Relaxed point defects in AcAl2 (I41/amd)

Each is one defect in a periodic cell, named by the atoms that it adds and removes. Nearby atoms may have rearranged, and its site needn't be the most stable one. Unless it was free, the lattice is the bulk crystal's, which may come from another functional.

One Ac vacancy (Ac17Al36), relaxed in r2SCAN:
53
Lattice="6.9059 6.9059 7.8994 6.9059 -6.9059 7.8994 27.6235 0 15.7987" pbc="T T T"
Al 4.613 -3.453 4.612
Al 4.604 1.163 4.604
Ac 6.906 -1.142 5.889
Ac 6.906 3.453 5.925
Al 9.196 1.151 7.245
Al 9.27 -1.145 8.554
Al 9.192 3.453 8.575
Ac 11.498 -3.453 9.857
Ac 11.504 1.145 9.874
Ac 16.12 1.145 9.874
Ac 11.504 5.761 9.874
Al 13.812 -1.167 11.173
Al 18.41 -1.089 11.194
Al 13.812 3.453 11.184
Al 16.113 -5.743 12.504
Al 11.51 -1.163 12.504
Al 16.113 -1.163 12.504
Al 20.718 -1.118 12.504
Al 16.105 3.453 12.512
Ac 13.812 1.142 13.789
Ac 18.411 1.146 13.824
Ac 23.025 1.146 13.824
Ac 18.411 5.76 13.824
Ac 18.407 -3.453 13.859
Al 20.718 -5.746 15.136
Al 16.102 -1.151 15.144
Al 20.718 -1.16 15.136
Al 16.147 3.453 15.144
Al 20.718 3.453 15.135
Al 20.718 -3.453 16.464
Al 25.337 -3.453 16.475
Al 16.175 1.145 16.454
Al 25.26 1.145 16.454
Al 20.718 1.155 16.458
Al 20.718 5.751 16.458
Ac 23.026 -1.145 17.774
Ac 27.623 -1.14 17.79
Ac 23.031 3.453 17.757
Al 25.325 -3.453 19.089
Al 29.921 -3.453 19.089
Al 25.316 1.089 19.094
Al 29.931 1.089 19.094
Al 20.718 1.167 19.072
Al 27.623 -3.453 20.412
Al 27.623 1.118 20.403
Ac 29.931 -1.146 21.723
Ac 29.934 3.453 21.759
Al 32.194 -3.453 23.043
Al 32.239 1.151 23.044
Al 32.239 5.754 23.044
Al 32.166 -1.145 24.353
Ac 34.529 1.14 25.69
Al 36.837 -1.089 26.993

One Al vacancy (Ac18Al35), relaxed in r2SCAN:
53
Lattice="6.9059 6.9059 7.8994 6.9059 -6.9059 7.8994 27.6235 0 15.7987" pbc="T T T"
Al 4.6 -3.438 4.619
Al 4.631 1.151 4.609
Ac 6.906 -1.149 5.935
Ac 6.906 3.451 5.935
Al 9.221 1.151 7.246
Al 9.179 -1.159 8.565
Al 13.812 -1.159 8.583
Al 9.179 3.461 8.565
Ac 11.514 -3.442 9.864
Ac 11.493 1.151 9.894
Ac 16.131 1.151 9.894
Al 13.812 -1.152 11.204
Al 13.812 3.454 11.204
Al 16.087 -5.755 12.508
Al 11.506 -1.166 12.519
Al 16.117 -1.166 12.519
Al 16.117 3.468 12.519
Ac 18.431 -3.507 13.819
Ac 13.812 1.151 13.832
Ac 18.421 1.151 13.81
Al 16.123 -1.16 15.132
Al 20.718 -1.154 15.125
Al 16.123 3.462 15.132
Al 20.718 3.456 15.125
Al 20.718 -5.755 15.228
Al 16.131 1.151 16.446
Al 20.718 1.151 16.448
Al 25.304 1.151 16.446
Al 20.718 -3.445 16.483
Ac 18.42 -1.161 17.764
Ac 23.016 -1.161 17.764
Ac 27.623 -1.097 17.79
Ac 27.623 3.399 17.79
Ac 23.016 3.463 17.764
Al 25.212 1.151 19.041
Al 30.035 1.151 19.041
Al 25.328 -3.42 19.09
Al 29.918 -3.42 19.09
Al 20.718 1.151 19.073
Al 25.328 5.722 19.09
Al 27.623 -3.436 20.412
Al 27.623 5.738 20.412
Ac 29.92 -5.755 21.71
Ac 25.337 -1.097 21.718
Ac 29.91 -1.097 21.718
Ac 29.91 3.399 21.718
Al 32.218 -3.443 23.032
Al 32.214 1.151 23.044
Al 32.218 5.745 23.032
Al 32.256 -1.159 24.363
Al 32.256 3.461 24.363
Ac 34.529 1.151 25.684
Al 36.824 -1.184 26.989
